Relaxed surfaces of FH (Cmc21)

Miller indices refer to the conventional cell with roughly a = 3.2 Å, b = 5.1 Å, c = 4.2 Å. A slab's termination, or an adsorbate's site, needn't be the most stable one. Unless it was free, the lattice is the bulk crystal's, which may come from another functional.

A (110) slab (12 F and 12 H atoms), relaxed in r2SCAN+rVV10:
24
Lattice="2.9814 0 0 0 4.1057 0 0 0 26.6592" pbc="T T F"
F 0.544 3.094 6.299
H 0.094 2.274 6.56
H 2.842 0.197 6.701
F 2.396 1.033 6.941
F 2.192 3.087 8.967
H 1.751 2.261 9.234
H 1.515 0.207 9.379
F 1.075 1.034 9.646
F 0.864 3.088 11.644
H 0.425 2.262 11.916
H 0.191 0.209 12.062
F 2.734 1.035 12.333
F 2.523 3.088 14.326
H 2.084 2.261 14.597
H 1.85 0.209 14.743
F 1.411 1.035 15.015
F 1.2 3.087 17.013
H 0.76 2.26 17.28
H 0.525 0.208 17.426
F 0.084 1.034 17.692
F 2.861 3.085 19.718
H 2.415 2.25 19.958
H 2.181 0.221 20.099
F 1.731 1.042 20.36

A (100) slab (14 F and 14 H atoms), relaxed in r2SCAN+rVV10:
28
Lattice="4.1057 0 0 0 5.0726 0 0 0 22.0432" pbc="T T F"
H 0.207 0.135 6.333
F 1.036 0.647 6.313
F 3.089 4.426 6.313
H 2.259 4.937 6.333
F 3.089 1.882 7.885
H 2.262 2.396 7.883
H 0.209 2.676 7.883
F 1.036 3.191 7.885
H 0.209 0.138 9.456
F 1.036 0.654 9.453
F 3.088 4.419 9.453
H 2.262 4.934 9.456
F 3.088 1.882 11.022
H 2.262 2.398 11.022
H 0.209 2.674 11.022
F 1.036 3.19 11.022
H 0.209 0.138 12.587
F 1.036 0.654 12.59
F 3.088 4.419 12.59
H 2.262 4.934 12.587
F 3.089 1.882 14.158
H 2.262 2.396 14.16
H 0.209 2.676 14.16
F 1.036 3.191 14.158
H 0.207 0.135 15.71
F 1.036 0.647 15.731
F 3.089 4.426 15.731
H 2.259 4.937 15.71

A (130) slab (16 F and 16 H atoms), relaxed in r2SCAN+rVV10:
32
Lattice="4.1057 0 0 0 5.3421 0 0 0 24.2073" pbc="T T F"
F 3.113 4.989 6.311
H 2.297 5.263 6.758
H 0.196 0.054 6.99
F 1.039 0.302 7.422
F 3.093 2.215 7.823
H 2.27 2.48 8.267
H 0.194 2.619 8.5
F 1.03 2.898 8.923
F 3.084 4.831 9.298
H 2.257 5.088 9.744
H 0.203 5.223 9.984
F 1.03 0.137 10.431
F 3.083 2.088 10.788
H 2.255 2.339 11.237
H 0.202 2.472 11.479
F 1.03 2.723 11.928
F 3.083 4.677 12.28
H 2.255 4.928 12.728
H 0.202 5.061 12.97
F 1.03 5.312 13.42
F 3.083 1.921 13.776
H 2.255 2.177 14.223
H 0.204 2.313 14.463
F 1.031 2.569 14.909
F 3.083 4.502 15.285
H 2.247 4.781 15.707
H 0.217 4.92 15.94
F 1.04 5.185 16.384
F 3.092 1.756 16.785
H 2.248 2.004 17.218
H 0.245 2.137 17.45
F 1.06 2.411 17.896

A (010) slab (14 F and 14 H atoms), relaxed in r2SCAN+rVV10:
28
Lattice="3.1344 0 0 0 4.1057 0 0 0 29.1647" pbc="T T F"
F 0 3.11 6.31
H 0 2.292 6.832
H 0 0.19 7.097
F 0 1.035 7.595
F 1.567 3.086 8.852
H 1.567 2.259 9.366
H 1.567 0.206 9.64
F 1.567 1.033 10.156
F 0 3.084 11.39
H 0 2.258 11.905
H 0 0.205 12.181
F 0 1.031 12.696
F 1.567 3.084 13.929
H 1.567 2.258 14.445
H 1.567 0.205 14.72
F 1.567 1.031 15.236
F 0 3.084 16.468
H 0 2.258 16.984
H 0 0.205 17.259
F 0 1.031 17.775
F 1.567 3.085 19.009
H 1.567 2.259 19.525
H 1.567 0.206 19.798
F 1.567 1.033 20.313
F 0 3.088 21.569
H 0 2.243 22.068
H 0 0.24 22.332
F 0 1.057 22.855
